Relaxed point defects in TaZn2Au3O6 (C2/m)

Each is one defect in a periodic cell, named by the atoms that it adds and removes. Nearby atoms may have rearranged, and its site needn't be the most stable one. Unless it was free, the lattice is the bulk crystal's, which may come from another functional.

Ta in place of one Au atom (Au17O36Ta7Zn12, charge +4), loosely relaxed in r2SCAN:
72
Lattice="7.1894 0 -6.2236 -5.3905 9.3102 0.0004 8.9822 0 6.2223" pbc="T T T"
O 3.653 6.104 -5.172
O 6.362 1.41 -4.948
Au 8.919 0.044 -3.112
Au 3.7 0.06 -3.108
Ta 6.195 1.813 -3.118
Au 8.864 3.038 -3.118
Au 3.675 3.072 -3.111
Au 0.949 4.624 -3.131
Au 6.289 4.574 -3.12
Au 3.606 6.183 -3.116
Au 6.281 7.75 -3.071
Au 0.91 7.905 -3.117
O 6.21 1.431 -1.278
O 3.721 0.015 -1.058
O 9.082 0.026 -1.066
O 11.606 1.466 -1.086
O 8.877 3.136 -1.077
O 3.559 3.18 -1.068
O 6.367 4.616 -1.082
O 1.023 4.667 -1.089
O 3.548 6.12 -1.063
O 8.939 6.116 -1.06
O 0.845 7.898 -1.074
O 14.468 0.047 -1.022
O 0.825 1.513 -1.004
O 11.756 4.614 -1.04
O -1.793 6.125 -1.033
O 6.27 7.828 -1.029
Zn 13.43 1.548 -0.086
Zn 0.018 3.147 -0.088
Zn 2.703 7.767 -0.063
Ta 10.78 0.002 0.012
Zn 2.701 1.555 -0.006
Zn 10.773 3.077 -0.018
Ta 2.7 4.669 0.02
Ta 8.093 4.678 0.011
Zn 0.028 6.182 -0.042
Zn 5.385 6.214 -0.022
Zn -2.689 7.747 0.03
Zn 8.085 7.763 0.034
Zn 8.129 1.565 0.07
Zn 5.385 3.154 0.092
Zn 10.777 6.177 0.069
Ta -0.019 9.249 0.109
O 7.11 0.064 1.015
O 4.574 1.524 0.998
O 7.223 3.168 1.035
O 9.795 4.61 1.04
O 1.82 6.15 1.033
O 4.523 7.839 1.035
O 1.681 0.007 1.062
O 12.507 0.021 1.071
O 9.973 1.481 1.08
O 1.814 3.174 1.06
O 12.68 3.152 1.073
O -0.987 4.614 1.071
O 4.376 4.671 1.078
O 7.217 6.109 1.054
O -0.858 7.806 1.083
O 9.939 7.862 1.058
Au 7.194 0.043 3.107
Au 4.501 1.535 3.08
Au 9.886 1.546 3.138
Au 7.195 3.114 3.105
Au 4.443 4.624 3.128
Au 1.791 6.202 3.101
Au 7.194 6.174 3.12
Au 4.524 7.771 3.081
O 7.162 3.149 5.184
O 4.472 7.797 5.156
Ta 3.629 9.245 6.122
Ta 6.277 4.655 6.167

Ta in place of one Au atom (Au17O36Ta7Zn12, charge +3, atomic moments summing to 0.8 μB), relaxed in r2SCAN:
72
Lattice="7.1894 0 -6.2236 -5.3905 9.3102 0.0004 8.9822 0 6.2223" pbc="T T T"
O 3.657 6.109 -5.17
O 6.36 1.41 -4.989
Au 3.646 0.032 -3.103
Au 8.917 0.059 -3.112
Ta 6.205 1.779 -3.117
Au 3.671 3.062 -3.115
Au 8.922 3.058 -3.117
Au 0.94 4.64 -3.125
Au 6.305 4.563 -3.122
Au 3.615 6.187 -3.115
Au 6.29 7.747 -3.078
Au 0.894 7.897 -3.118
O 6.204 1.429 -1.236
O 9.072 0.027 -1.065
O 11.605 1.467 -1.08
O 8.911 3.146 -1.05
O 3.559 3.178 -1.069
O 6.379 4.619 -1.081
O 1.018 4.676 -1.082
O 3.552 6.123 -1.065
O 8.942 6.124 -1.061
O 0.844 7.886 -1.072
O 3.696 0 -1.037
O 14.462 0.04 -1.028
O 0.82 1.509 -1.011
O 11.765 4.628 -1.039
O -1.801 6.126 -1.034
O 6.258 7.823 -1.035
Zn 13.43 1.543 -0.083
Zn 0.023 3.147 -0.08
Zn 2.699 7.767 -0.063
Zn 2.702 1.557 -0.009
Zn 10.781 3.086 -0.008
Ta 2.706 4.666 0.02
Ta 8.103 4.672 -0.004
Zn 0.026 6.187 -0.034
Zn 5.39 6.208 -0.023
Zn -2.693 7.747 0.028
Zn 8.076 7.759 0.031
Ta 5.384 9.308 0.014
Zn 8.125 1.567 0.07
Zn 5.39 3.148 0.083
Zn 10.78 6.186 0.071
Ta -0.026 9.257 0.093
O 7.103 0.058 1.018
O 4.573 1.522 1.008
O 1.836 3.173 1.04
O 7.222 3.171 1.035
O 9.801 4.628 1.048
O 1.827 6.15 1.033
O 4.518 7.832 1.031
O 1.679 0.004 1.06
O 12.49 0.009 1.057
O 9.965 1.479 1.079
O 12.673 3.151 1.063
O -0.983 4.613 1.068
O 4.39 4.674 1.069
O 7.225 6.108 1.051
O -0.85 7.805 1.08
O 9.928 7.854 1.055
Au 7.192 0.045 3.106
Au 4.505 1.547 3.087
Au 9.88 1.549 3.136
Au 7.191 3.115 3.104
Au 4.463 4.64 3.126
Au 1.801 6.212 3.1
Au 7.19 6.18 3.117
Au 4.5 7.761 3.086
O 7.165 3.149 5.183
O 4.458 7.802 5.164
Ta 3.619 9.255 6.132
Ta 6.282 4.652 6.174

Au in place of one O atom (Au19O35Ta6Zn12, charge +1), loosely relaxed in r2SCAN:
72
Lattice="7.1894 0 -6.2236 -5.3905 9.3102 0.0004 8.9822 0 6.2223" pbc="T T T"
Ta 1.791 9.304 -6.095
O 3.638 6.155 -5.168
O 6.299 1.509 -5.148
Au 3.412 3.15 -3.216
Au 6.35 4.67 -3.192
Au 6.328 1.425 -3.083
Au 8.972 3.13 -3.143
Au 3.539 6.208 -3.119
Au 3.616 0.039 -2.967
Au 9.002 0.023 -3.05
Au 6.214 7.519 -3.042
Au 0.858 7.806 -2.994
Zn 5.315 3.07 -1.24
O 3.374 3.248 -1.149
O 8.938 3.188 -1.095
O 0.935 4.737 -1.088
O 6.423 4.676 -1.105
O 11.769 4.673 -1.075
O -1.915 6.174 -1.067
O 3.482 6.151 -1.075
O 9.1 0.026 -1.008
O 6.263 1.376 -0.982
O 11.64 1.382 -1.011
O 0.827 1.472 -1.007
O 8.964 6.173 -1.012
O 6.211 7.786 -0.981
O 9.086 9.299 -0.982
O 3.758 0.125 -0.863
O 0.813 7.908 -0.923
Zn -0.04 3.109 -0.069
Zn 10.779 3.069 -0.15
Zn -0.058 6.257 -0.11
Zn 2.689 7.81 -0.062
Zn 8.108 1.549 -0.001
Zn 13.461 1.539 -0.044
Zn 2.641 1.619 0.005
Ta 13.445 4.674 0.006
Ta 2.58 4.767 0.03
Zn 5.383 6.211 0.02
Zn 10.778 6.232 -0.011
Zn 8.083 7.745 0.011
Zn -2.707 7.791 -0.01
Ta 10.817 0.012 0.119
Ta 8.105 4.626 0.059
Ta 5.363 0.045 0.325
O 1.772 3.215 1.018
O 12.588 3.167 0.982
O -0.997 4.665 1
O 9.854 4.684 1.003
O 4.315 4.831 1.046
O 7.223 6.108 1.045
O 1.718 0.028 1.11
O 9.935 1.492 1.088
O 7.458 3.178 1.12
O 1.769 6.157 1.098
O -0.876 7.746 1.1
O 4.472 7.82 1.077
O 9.936 7.845 1.148
O 1.763 9.309 1.118
O 7.093 9.25 1.172
Au 4.787 2.641 1.321
Au 4.61 0.818 2.982
Au 7.233 3.116 3.149
Au 9.851 4.717 3.065
Au 4.441 4.828 3.124
Au 7.157 6.221 3.099
Au 4.474 7.819 3.14
Au 9.875 1.534 3.154
Au 1.777 6.235 3.162
Au 1.901 9.292 3.181
O 7.114 3.189 5.179
O 4.439 7.883 5.213

Au in place of one O atom (Au19O35Ta6Zn12, charge -1), loosely relaxed in r2SCAN:
72
Lattice="7.1894 0 -6.2236 -5.3905 9.3102 0.0004 8.9822 0 6.2223" pbc="T T T"
O 6.365 1.391 -5.171
O 3.729 6.152 -5.141
Au 8.989 0.03 -3.169
Au 8.92 3.102 -3.157
Au 0.926 7.727 -3.181
Au 6.311 7.739 -3.247
Au 6.273 1.534 -3.098
Au 3.587 3.03 -3.126
Au 6.265 4.631 -3.096
Au 3.607 6.213 -3.117
O 6.222 7.747 -1.163
O 9.062 9.261 -1.157
O 9.086 0.032 -1.123
O 11.76 1.325 -1.091
O 0.808 1.475 -1.1
O 3.287 2.991 -1.138
O 8.86 3.094 -1.074
O 0.896 4.655 -1.08
O 6.401 4.677 -1.077
O -1.861 6.068 -1.102
O 8.978 6.135 -1.081
O 3.464 6.199 -1.091
O 0.918 7.689 -1.113
O -1.763 9.28 -1.095
O 6.146 1.577 -1.002
O 11.696 4.575 -0.695
Ta 0.018 9.215 -0.349
Ta 2.726 4.586 -0.169
Ta 5.438 9.28 -0.214
Ta 8.095 4.617 -0.14
Zn 13.495 1.49 0.043
Zn 0.001 3.089 0.035
Zn 5.398 6.181 0.037
Zn 10.797 6.215 0.002
Zn 8.086 7.699 0.008
Zn 2.687 1.509 0.097
Zn 8.128 1.506 0.062
Zn 0.035 6.1 0.08
Zn -2.69 7.736 0.073
Zn 2.721 7.694 0.101
Zn 5.452 2.967 0.345
Zn 10.808 3.128 0.405
O 4.421 4.538 0.679
O -0.798 7.722 0.903
O 1.717 9.247 0.907
O 9.978 1.447 1.002
O 1.792 3.19 1.004
O 1.873 6.024 1.028
O 7.232 6.11 0.989
O 9.936 7.814 0.984
O 4.555 7.876 1.003
O 7.106 9.212 0.997
O -3.733 9.275 1.01
O 12.744 3.057 1.088
O 7.329 3.163 1.062
O -1.032 4.614 1.102
O 9.701 4.69 1.082
Au 4.536 1.186 1.837
Au 4.537 5.398 2.963
Au 1.724 9.293 2.984
Au 7.208 9.257 3.046
Au 9.885 1.56 3.067
Au 7.249 3.096 3.138
Au 9.811 4.68 3.116
Au 1.806 6.135 3.076
Au 7.214 6.172 3.053
Au 4.502 8.017 3.065
Au 4.447 2.977 3.702
O 4.5 7.845 5.148
O 7.194 3.128 5.221
Ta 8.945 0.001 6.092
Ta 6.304 4.648 6.172

Au in place of one O atom (Au19O35Ta6Zn12, charge -3), loosely relaxed in r2SCAN:
72
Lattice="7.1894 0 -6.2236 -5.3905 9.3102 0.0004 8.9822 0 6.2223" pbc="T T T"
Ta 1.724 9.277 -5.797
O 6.239 1.666 -5.097
O 3.713 5.99 -5.11
Au 3.51 3.092 -3.168
Au 6.344 4.688 -3.185
Au 6.424 7.714 -3.183
Au 2.686 9.178 -3.212
Au 9.008 3.082 -3.128
Au 3.61 6.19 -3.101
Au 6.1 1.722 -3.048
Au 0.569 7.578 -3.022
O 3.857 0 -1.175
O 6.294 7.873 -1.169
O 9.008 0.157 -1.107
O 11.642 1.509 -1.09
O 3.507 3.145 -1.093
O 8.949 3.176 -1.084
O 1.005 4.594 -1.098
O 6.422 4.663 -1.103
O 11.778 4.657 -1.064
O -1.879 6.109 -1.095
O 3.489 6.102 -1.088
O 6.201 1.512 -1.023
O 9.008 6.159 -1.013
O 0.813 7.848 -1.004
O 0.781 1.359 -0.884
O 9.164 9.295 -0.836
Zn 2.663 1.492 -0.413
Zn 5.378 3.192 -0.227
Zn 0.06 6.143 -0.167
Ta 10.639 0.014 -0.106
Zn 5.385 6.236 -0.112
Zn -2.47 7.756 -0.051
Zn 2.641 7.774 -0.085
Zn 7.996 7.772 -0.052
Zn 8.019 1.543 0.033
Zn 13.441 1.503 0.004
Zn -0.005 3.076 -0.024
Zn 10.777 3.08 0.019
Ta 8.146 4.666 -0.028
Zn 10.835 6.262 -0.023
Ta 2.691 4.652 0.077
Ta 5.32 0.109 0.232
O 4.519 7.798 0.748
O 12.608 3.133 1.003
O -0.965 4.647 0.986
O 4.439 4.644 0.961
O 9.896 4.718 1
O 1.872 6.103 1.036
O 7.161 6.085 0.968
O -0.656 7.595 1.001
O 1.739 9.23 1.028
O 6.985 9.304 0.988
O 9.958 1.462 1.075
O 1.8 3.233 1.05
O 7.579 3.239 1.131
O 9.645 7.734 1.133
O 5.268 1.848 1.189
Au 2.976 0.34 1.72
Au 7.015 6.227 3.038
Au 7.153 9.268 3.016
Au 7.383 3.133 3.148
Au 9.936 4.625 3.061
Au 4.512 4.711 3.063
Au 1.876 6.207 3.121
Au 9.87 1.316 3.196
Au 4.84 1.752 3.167
Au 4.397 7.587 3.236
Au 2.001 9.169 3.195
O 7.155 3.137 5.173
O 4.642 7.982 5.847
Ta 6.28 4.641 6.194

Au in place of one Zn atom (Au19O36Ta6Zn11, charge +1), loosely relaxed in r2SCAN:
72
Lattice="7.1894 0 -6.2236 -5.3905 9.3102 0.0004 8.9822 0 6.2223" pbc="T T T"
O 6.28 1.538 -5.225
O 3.607 6.16 -5.206
Au 6.281 1.539 -3.152
Au 6.303 4.629 -3.158
Au 8.978 0.01 -3.103
Au 3.59 3.134 -3.12
Au 0.894 4.636 -3.061
Au 3.592 6.182 -3.136
Au 0.885 7.752 -3.089
Au 6.292 7.768 -3.105
Au -1.8 9.309 -3.093
Au 9.12 3.1 -3.015
O 6.238 1.439 -1.097
O 3.557 3.185 -1.063
O 6.414 4.669 -1.101
O 3.55 6.101 -1.075
O 14.486 0.042 -1.047
O 0.889 1.546 -0.994
O 11.554 1.472 -1.04
O 8.945 3.171 -0.997
O 0.994 4.6 -0.995
O 11.638 4.767 -1.047
O -1.814 6.111 -1.028
O 8.941 6.166 -1.045
O 0.869 7.801 -1.04
O 6.246 7.854 -1.045
O -1.71 9.278 -1.024
O 3.686 9.305 -1.047
Zn 13.406 1.531 -0.053
Zn 5.422 3.099 -0.078
Zn 5.417 6.238 -0.102
Zn 2.706 7.714 -0.05
Ta 10.749 0.013 0.05
Zn 2.776 1.522 0.029
Zn 8.084 1.536 -0.027
Au -0.006 3.096 0.013
Zn 10.744 3.107 0.036
Ta 8.079 4.693 0.002
Zn 0.006 6.222 0.015
Zn -2.662 7.734 0.046
Zn 8.051 7.782 -0.036
Ta 10.793 9.223 0.006
Ta 0.034 9.302 0.012
Ta 2.817 4.626 0.117
Zn 10.739 6.199 0.084
O 4.627 1.473 1.049
O 7.232 3.15 0.967
O 12.612 3.209 1.047
O -1.008 4.61 1
O 4.547 4.748 1.021
O 1.824 6.092 1.037
O 4.513 7.813 1.029
O 1.728 9.277 1.043
O 1.684 0.028 1.058
O 9.92 1.47 1.099
O 9.76 4.649 1.098
O 7.256 6.141 1.062
O -0.843 7.825 1.06
O 9.915 7.85 1.069
O 7.098 9.304 1.057
O 2.287 3.143 1.217
Au 7.049 3.094 2.982
Au 7.207 0.003 3.107
Au 4.495 1.517 3.119
Au 4.495 4.755 3.1
Au 1.793 6.199 3.108
Au 7.206 6.195 3.126
Au 4.492 7.79 3.077
Au 9.876 1.569 3.157
O 6.681 3.168 4.97
O 4.451 7.905 5.131
Ta 6.18 4.627 6.096

Au in place of one Zn atom (Au19O36Ta6Zn11, charge -1), loosely relaxed in r2SCAN:
72
Lattice="7.1894 0 -6.2236 -5.3905 9.3102 0.0004 8.9822 0 6.2223" pbc="T T T"
O 3.594 6.128 -5.178
O 6.167 1.225 -5.061
Au 0.948 4.725 -3.178
Au 0.906 7.767 -3.155
Au 3.601 3.111 -3.108
Au 9.054 3.094 -3.071
Au 6.269 4.707 -3.066
Au 3.617 6.209 -3.099
Au 6.283 7.776 -3.11
Au 3.583 9.304 -3.11
Au 6.248 1.498 -3.049
O 1.169 4.962 -1.179
O 14.471 0.03 -1.074
O 1.012 1.273 -1.147
O 3.532 3.173 -1.059
O -1.822 6.116 -1.061
O 8.896 6.132 -1.069
O 0.875 7.876 -1.078
O 3.677 9.289 -1.055
O 6.245 1.519 -1.005
O 11.595 1.469 -1.042
O 8.922 3.164 -1.044
O 6.382 4.616 -1.035
O 11.724 4.714 -1.026
O 3.649 6.148 -1.019
O 6.259 7.841 -1.043
O -1.686 9.273 -1.043
Au -0.015 3.146 -0.069
Ta -0.004 0.036 -0.008
Zn 2.742 1.519 0.003
Zn 8.084 1.545 -0.005
Zn 13.433 1.522 0.01
Zn 5.373 3.129 0.044
Zn 10.8 3.115 -0.04
Ta -2.683 4.64 0.002
Ta 2.692 4.643 0.007
Ta 8.088 4.659 -0.014
Zn 5.411 6.216 0.015
Zn 10.777 6.209 0.002
Zn 0 6.254 -0.023
Zn -2.733 7.733 0.015
Zn 2.707 7.718 -0.034
Zn 8.107 7.768 0.004
Ta 0.014 9.304 0.001
Ta 5.37 9.289 0.005
O 9.918 1.509 1.006
O 7.245 3.167 1.032
O 9.78 4.605 1.021
O 4.446 4.721 1.044
O 1.818 6.124 1.047
O 7.243 6.136 1.045
O 9.929 7.772 0.999
O -0.871 7.865 1.05
O 1.726 9.266 1.037
O 1.689 0.017 1.063
O 4.578 1.48 1.053
O 2.154 3.149 1.15
O 12.654 3.166 1.066
O -1.104 4.909 1.146
O 4.519 7.862 1.079
O 7.066 9.276 1.055
Au 4.491 1.526 3.119
Au 9.93 1.515 3.051
Au 7.1 3.099 3.056
Au 4.484 4.706 3.121
Au 1.783 6.203 3.102
Au 7.192 6.193 3.105
Au 4.472 7.762 3.144
Au 1.804 9.305 3.094
Au 7.181 9.269 3.118
O 6.792 3.144 5.054
O 4.432 7.798 5.201

Au in place of one Zn atom (Au19O36Ta6Zn11, charge -2, atomic moments summing to 0.9 μB), loosely relaxed in r2SCAN:
72
Lattice="7.1894 0 -6.2236 -5.3905 9.3102 0.0004 8.9822 0 6.2223" pbc="T T T"
Ta 4.593 4.624 -6.16
O 3.65 6.124 -5.097
O 6.327 1.341 -5.041
Au 1.411 5.066 -3.301
Au 3.562 3.13 -3.076
Au 8.971 3.113 -3.103
Au 6.328 4.667 -3.071
Au 0.87 7.836 -3.144
Au -1.793 9.274 -3.051
Au 3.541 9.257 -3.05
Au 6.265 1.543 -3.03
Au 3.791 6.26 -3.039
Au 6.334 7.736 -3.046
O 0.984 1.312 -1.074
O 11.504 1.419 -1.065
O 8.939 3.136 -1.089
O 6.39 4.673 -1.055
O 8.886 6.148 -1.083
O 0.845 7.898 -1.074
O 14.477 0.004 -1.025
O 6.194 1.495 -0.988
O 3.558 3.199 -1.026
O 11.812 4.731 -1.033
O -1.819 6.152 -0.99
O 3.668 6.151 -0.985
O 6.266 7.848 -0.986
O -1.712 9.268 -0.994
O 3.659 9.258 -0.991
O 1.122 4.915 -0.943
Zn 10.831 3.121 -0.125
Ta 0.005 0.097 0.029
Zn 2.669 1.543 0.024
Zn 8.1 1.549 -0.049
Zn 5.377 3.135 0.012
Ta 8.102 4.647 0.034
Zn 5.42 6.194 0.032
Zn 10.815 6.218 -0.013
Zn 2.716 7.713 -0.036
Zn 8.128 7.743 -0.018
Ta 0.01 9.279 0.04
Ta 2.662 4.604 0.078
Zn 0.03 6.19 0.135
Zn -2.73 7.729 0.054
Ta 5.389 9.301 0.106
Zn 13.51 1.533 0.203
O 7.259 3.154 0.906
O 9.836 4.612 0.871
O 9.915 1.488 1.046
O 9.915 7.786 1.023
O 12.508 0.016 1.091
O 4.456 1.439 1.061
O 1.998 3.156 1.12
O 12.54 3.176 1.112
O 4.466 4.694 1.092
O 7.271 6.119 1.089
O 1.927 6.219 1.099
O -0.818 7.81 1.106
O 4.564 7.833 1.127
O -3.695 9.257 1.123
O 1.699 9.298 1.08
O -1.026 4.761 1.152
Au 6.483 2.68 2.928
Au 4.201 1.372 3.11
Au 9.959 1.452 3.097
Au 4.51 4.725 3.144
Au 1.834 6.234 3.129
Au 1.812 9.267 3.142
Au 7.244 6.149 3.161
Au 4.505 7.755 3.189
Au 8.605 3.641 4.094
O 4.453 7.805 5.24
O 6.895 3.055 5.36

One Zn vacancy (Au36O72Ta12Zn23, charge -2), relaxed in r2SCAN:
143
Lattice="1.7928 0 12.4459 7.1894 -9.3102 -6.2236 7.1894 9.3102 -6.2236" pbc="T T T"
Au 10.8 -3.105 -9.306
Au 13.457 1.544 -9.299
Au 10.782 3.123 -9.325
O 13.431 -1.47 -7.294
O 10.873 0.001 -7.272
O 10.735 3.175 -7.262
O 10.776 -3.161 -7.243
O 13.435 1.502 -7.247
Ta 7.192 -9.17 -6.227
Ta 9.784 -4.717 -6.228
Zn 12.559 -3.117 -6.234
Zn 9.896 -1.584 -6.238
Ta 7.192 -0.024 -6.227
Ta 12.579 -0.016 -6.235
Zn 9.882 1.548 -6.222
Zn 7.189 3.103 -6.225
Zn 12.574 3.107 -6.212
Ta 9.887 4.672 -6.22
Zn 7.191 6.241 -6.226
O 9.034 -3.165 -5.175
O 6.351 -1.474 -5.168
O 11.742 -1.445 -5.151
O 8.901 -0.007 -5.182
O 14.289 0 -5.182
O 6.344 1.48 -5.184
O 11.731 1.483 -5.184
O 9.038 3.174 -5.177
O 6.201 4.657 -5.193
O 9.063 6.125 -5.153
O 6.349 7.805 -5.211
O 6.279 -7.943 -5.098
O 9.184 -6.128 -5.103
O 6.124 -4.529 -5.098
Au 9.006 -6.211 -3.088
Au 6.29 -4.621 -3.081
Au 11.684 -4.642 -3.149
Au 8.999 -3.099 -3.117
Au 6.297 -1.535 -3.105
Au 11.688 -1.537 -3.094
Au 3.603 0.003 -3.119
Au 8.993 0.003 -3.115
Au 14.385 -0.003 -3.119
Au 11.682 1.549 -3.122
Au 6.299 1.555 -3.118
Au 8.996 3.109 -3.114
Au 6.302 4.656 -3.13
Au 8.999 6.207 -3.095
Au 6.297 7.764 -3.149
O 11.771 -4.653 -1.069
O 3.543 -3.182 -1.068
O 8.938 -3.17 -1.055
O 3.695 0.01 -1.06
O 14.461 0.009 -1.06
O 6.242 1.492 -1.052
O 11.631 1.474 -1.059
O 3.552 3.169 -1.065
O 6.412 4.642 -1.074
O 8.924 -6.132 -1.044
O 6.374 -4.653 -1.03
O 6.246 -1.478 -1.041
O 11.647 -1.479 -1.031
O 9.08 0.003 -1.048
O 8.946 3.175 -1.049
O 11.748 4.686 -1.015
O 8.945 6.143 -1.035
Zn 8.086 -7.76 -0.002
Ta 8.086 -4.643 -0.004
Zn 5.382 -3.097 0.001
Zn 10.792 -3.095 -0.006
Zn 2.659 -1.535 -0.02
Zn 8.086 -1.539 -0.002
Zn 13.518 -1.533 0.016
Ta 5.374 0.02 -0.01
Ta 10.8 0.022 0
Zn 2.645 1.583 -0.008
Zn 8.087 1.554 -0.002
Zn 13.529 1.583 0.003
Zn 5.364 3.132 0.01
Zn 10.812 3.136 -0.014
Ta 8.087 4.653 -0.002
Zn 8.087 7.76 -0.001
O 7.249 -6.129 1.038
O 9.798 -4.65 1.024
O 7.236 -3.168 1.046
O 4.528 -1.478 1.027
O 9.926 -1.475 1.034
O 7.092 0.005 1.042
O 9.934 1.495 1.043
O 7.228 3.176 1.046
O 4.427 4.685 1.011
O 7.229 6.145 1.028
O 4.401 -4.654 1.064
O 12.631 -3.179 1.061
O 1.714 0.007 1.053
O 12.478 0.01 1.054
O 4.542 1.475 1.051
O 12.626 3.172 1.061
O 9.763 4.645 1.069
Au 7.167 -6.211 3.082
Au 4.493 -4.643 3.144
Au 9.891 -4.624 3.073
Au 7.18 -3.102 3.109
Au 4.49 -1.537 3.089
Au 9.883 -1.535 3.097
Au 1.793 -0.005 3.112
Au 7.183 0.003 3.109
Au 12.572 0.005 3.113
Au 4.494 1.551 3.114
Au 9.879 1.556 3.111
Au 7.179 3.108 3.111
Au 9.876 4.656 3.126
Au 7.178 6.204 3.089
Au 9.878 7.761 3.143
O 9.898 -7.945 5.089
O 6.989 -6.128 5.098
O 10.058 -4.533 5.089
O 4.436 -1.447 5.147
O 7.111 6.122 5.147
O 7.146 -3.167 5.167
O 9.827 -1.475 5.161
O 1.885 -0.002 5.175
O 7.274 -0.007 5.176
O 4.443 1.481 5.175
O 9.831 1.48 5.176
O 7.133 3.172 5.174
O 9.972 4.656 5.188
O 9.824 7.803 5.205
Ta 6.394 -4.715 6.225
Zn 8.989 -3.167 6.213
Zn 3.616 -3.116 6.228
Zn 6.282 -1.582 6.232
Ta 3.595 -0.016 6.226
Zn 6.29 1.548 6.219
Zn 3.599 3.109 6.206
Ta 6.285 4.673 6.214
O 5.401 -3.158 7.236
O 2.74 1.503 7.239
O 2.744 -1.468 7.289
O 5.3 0.002 7.266
O 5.436 3.178 7.258
Au 5.38 -3.105 9.299
Au 2.722 1.543 9.29
Au 5.397 3.122 9.321

Zn in place of one Ta atom (Au36O72Ta11Zn25, charge -2, atomic moments summing to 1 μB), relaxed in r2SCAN:
144
Lattice="1.7928 0 12.4459 7.1894 -9.3102 -6.2236 7.1894 9.3102 -6.2236" pbc="T T T"
Au 10.784 -3.11 -9.321
Au 10.778 0.004 -9.293
Au 10.784 3.111 -9.323
O 10.754 -3.159 -7.256
O 13.434 -1.465 -7.291
O 13.433 1.467 -7.293
O 10.752 3.157 -7.257
O 10.875 0 -7.239
Zn 7.192 -6.313 -6.225
Ta 9.874 -4.692 -6.238
Zn 7.191 -3.107 -6.225
Zn 12.575 -3.103 -6.226
Zn 9.891 -1.556 -6.221
Ta 7.19 0 -6.224
Ta 12.611 0 -6.223
Zn 9.891 1.553 -6.22
Zn 7.189 3.107 -6.223
Zn 12.576 3.104 -6.224
Ta 9.872 4.683 -6.239
Zn 7.188 6.312 -6.223
O 6.285 -7.718 -5.16
O 6.203 -4.64 -5.178
O 9.047 -3.151 -5.193
O 6.349 -1.474 -5.164
O 11.752 -1.469 -5.165
O 8.895 -0.001 -5.173
O 14.297 -0.002 -5.154
O 6.35 1.472 -5.163
O 11.754 1.476 -5.168
O 9.045 3.151 -5.19
O 6.2 4.638 -5.18
O 6.279 7.716 -5.162
O 9.08 -6.071 -5.117
O 9.074 6.065 -5.119
Au 6.288 -7.753 -3.146
Au 8.987 -6.203 -3.078
Au 6.295 -4.654 -3.118
Au 11.678 -4.654 -3.112
Au 9 -3.106 -3.132
Au 6.303 -1.549 -3.097
Au 11.699 -1.547 -3.105
Au 9 -0.003 -3.107
Au 14.361 0.009 -3.068
Au 6.304 1.539 -3.096
Au 11.698 1.552 -3.107
Au 8.993 3.102 -3.13
Au 6.292 4.649 -3.12
Au 11.677 4.656 -3.112
Au 8.985 6.192 -3.079
Au 6.28 7.746 -3.146
O 6.389 -4.65 -1.056
O 3.554 -3.183 -1.057
O 8.939 -3.194 -1.068
O 3.765 -0.005 -1.114
O 14.351 0.007 -1.05
O 3.557 3.181 -1.059
O 8.937 3.191 -1.065
O 6.39 4.649 -1.057
O 8.938 -6.151 -1.024
O 11.758 -4.67 -1.043
O 6.266 -1.49 -1.032
O 11.633 -1.491 -1.041
O 9.076 0 -1.044
O 6.265 1.484 -1.033
O 11.634 1.491 -1.045
O 11.761 4.669 -1.043
O 8.939 6.147 -1.026
Zn 8.087 -7.764 0.001
Ta 8.088 -4.639 0
Zn 5.383 -3.102 -0.001
Zn 10.789 -3.1 0
Zn 2.588 -1.506 -0.008
Zn 8.087 -1.54 -0.001
Zn 13.579 -1.485 0.016
Zn 0.001 0 0
Ta 5.352 -0.003 0.018
Ta 10.821 0.002 -0.019
Zn 2.595 1.484 -0.019
Zn 8.086 1.539 0
Zn 13.583 1.504 0.01
Zn 5.383 3.1 -0.001
Zn 10.789 3.101 0
Ta 8.085 4.639 -0.001
Zn 8.086 7.764 -0.001
O 7.234 -6.148 1.025
O 4.411 -4.67 1.042
O 4.538 -1.492 1.043
O 9.908 -1.484 1.032
O 1.822 -0.007 1.049
O 7.097 -0.001 1.043
O 4.541 1.49 1.04
O 9.907 1.489 1.03
O 4.415 4.67 1.043
O 7.234 6.15 1.023
O 9.783 -4.649 1.055
O 7.236 -3.192 1.064
O 12.616 -3.181 1.058
O 12.408 0.005 1.113
O 7.233 3.194 1.067
O 12.618 3.182 1.056
O 9.784 4.65 1.055
Au 9.889 -7.745 3.145
Au 7.183 -6.19 3.079
Au 9.878 -4.647 3.118
Au 7.176 -3.101 3.129
Au 4.472 -1.551 3.106
Au 9.866 -1.538 3.095
Au 1.81 -0.008 3.067
Au 7.171 0.003 3.106
Au 4.471 1.548 3.103
Au 9.867 1.549 3.096
Au 7.17 3.106 3.131
Au 9.875 4.655 3.117
Au 7.183 6.203 3.077
Au 9.882 7.754 3.145
O 7.099 -6.066 5.119
O 7.092 6.071 5.117
O 9.895 -7.717 5.16
O 9.973 -4.639 5.179
O 7.127 -3.152 5.189
O 4.419 -1.476 5.166
O 9.823 -1.473 5.162
O 1.876 0.001 5.153
O 7.278 0 5.172
O 4.421 1.469 5.164
O 9.823 1.474 5.163
O 7.125 3.151 5.192
O 9.97 4.64 5.177
O 9.888 7.718 5.159
Ta 6.3 -4.684 6.237
Zn 3.596 -3.104 6.223
Zn 6.282 -1.554 6.219
Ta 3.562 -0.001 6.222
Zn 6.282 1.555 6.219
Zn 3.598 3.102 6.225
Ta 6.298 4.691 6.237
O 5.298 0 7.238
O 5.421 -3.158 7.255
O 2.74 -1.468 7.292
O 2.739 1.464 7.29
O 5.418 3.159 7.255
Au 5.386 -3.11 9.322
Au 5.392 -0.002 9.292
Au 5.386 3.111 9.32
